Relaxed point defects in MgTe (F-43m)

Each is one defect in a periodic cell, named by the atoms that it adds and removes. Nearby atoms may have rearranged, and its site needn't be the most stable one. Unless it was free, the lattice is the bulk crystal's, which may come from another functional.

One interstitial H atom (HMg27Te27, charge +1), loosely relaxed in r2SCAN:
55
Lattice="9.7004 0 -9.7004 0 9.7004 -9.7004 9.7004 9.7004 0" pbc="T T T"
Te 11.622 11.12 -17.964
Te 14.598 14.564 -17.759
Te 17.778 17.781 -17.742
H 11.017 12.25 -16.858
Te 11.36 8.064 -14.548
Te 8.071 11.252 -14.534
Te 14.6 11.342 -14.535
Te 11.349 14.577 -14.523
Te 17.809 14.555 -14.547
Te 14.534 17.771 -14.543
Mg 16.167 16.152 -12.953
Mg 9.754 9.672 -12.923
Mg 6.497 12.927 -12.911
Mg 12.939 12.9 -12.913
Mg 9.735 16.222 -12.88
Te 8.109 8.056 -11.353
Te 11.36 4.841 -11.331
Te 14.587 8.082 -11.318
Te 4.911 11.277 -11.343
Te 11.327 11.304 -11.313
Te 17.773 11.367 -11.324
Te 8.125 14.554 -11.318
Te 14.525 14.566 -11.337
Te 11.336 17.851 -11.255
Mg 3.23 6.458 -9.688
Mg 9.75 6.479 -9.742
Mg 6.544 9.686 -9.72
Mg 12.946 9.681 -9.713
Mg 19.259 9.672 -9.737
Mg 9.732 12.934 -9.692
Mg 16.095 12.925 -9.72
Mg 6.5 16.169 -9.706
Te 8.057 4.874 -8.164
Te 4.908 8.063 -8.127
Te 11.323 8.078 -8.098
Te 8.117 11.311 -8.092
Te 14.53 11.314 -8.085
Te 11.336 14.551 -8.072
Mg 3.251 3.246 -6.45
Mg 0.027 6.457 -6.459
Mg 6.493 6.49 -6.475
Mg 12.944 6.488 -6.496
Mg 9.73 9.704 -6.474
Mg 16.11 9.688 -6.479
Mg 6.529 12.929 -6.473
Mg 3.425 9.57 -6.355
Mg 9.295 3.608 -6.109
Te 4.914 4.842 -4.857
Te 11.332 11.322 -4.853
Te 8.123 8.082 -4.849
Mg 3.236 0.013 -3.247
Mg 0.029 3.24 -3.248
Mg 3.293 6.452 -3.238
Mg 6.501 9.695 -3.23
Mg 3.42 3.329 -0.117

One interstitial H atom (HMg27Te27, charge -1), relaxed in r2SCAN:
55
Lattice="9.7004 0 -9.7004 0 9.7004 -9.7004 9.7004 9.7004 0" pbc="T T T"
Te 11.302 11.347 -17.764
Te 14.597 14.516 -17.783
Te 17.77 17.81 -17.765
Mg 9.682 6.491 -16.133
Mg 12.916 9.729 -16.133
Mg 13.257 15.842 -15.714
Te 14.589 11.317 -14.584
Te 17.789 14.516 -14.595
Te 11.307 8.103 -14.528
Te 8.086 11.318 -14.516
Te 11.096 14.583 -14.504
Te 14.519 18.005 -14.516
H 14.305 14.786 -14.322
Mg 15.71 15.833 -13.258
Mg 13.242 13.365 -13.233
Mg 9.683 3.276 -12.919
Mg 12.931 6.476 -12.927
Mg 16.137 9.729 -12.911
Mg 6.463 12.938 -12.917
Mg 9.689 9.697 -12.825
Te 7.983 7.947 -11.452
Te 11.429 11.394 -11.428
Te 11.307 4.877 -11.301
Te 14.531 8.103 -11.302
Te 4.848 11.346 -11.267
Te 17.769 11.347 -11.3
Te 8.053 14.553 -11.263
Te 11.284 17.821 -11.283
Te 14.506 14.582 -11.086
Mg 6.519 9.618 -9.779
Mg 9.772 12.879 -9.768
Mg 9.678 0.036 -9.675
Mg 12.922 3.274 -9.679
Mg 16.137 6.491 -9.676
Mg 9.696 6.582 -9.696
Mg 12.827 9.698 -9.688
Mg 6.47 3.235 -9.636
Mg 3.17 6.527 -9.6
Te 8.158 11.232 -8.158
Te 8.082 4.89 -8.081
Te 4.844 8.135 -8.052
Te 14.518 11.318 -8.085
Te 11.266 14.554 -8.051
Te 11.449 7.951 -7.983
Mg 6.469 0.065 -6.468
Mg 9.638 3.237 -6.467
Mg 6.46 6.485 -6.459
Mg 9.779 9.622 -6.516
Mg 6.536 12.865 -6.531
Mg 12.919 12.938 -6.463
Te 4.847 4.852 -4.847
Te 8.053 8.135 -4.842
Te 11.269 11.347 -4.847
Mg 3.176 0.096 -3.176
Mg 9.601 6.526 -3.168
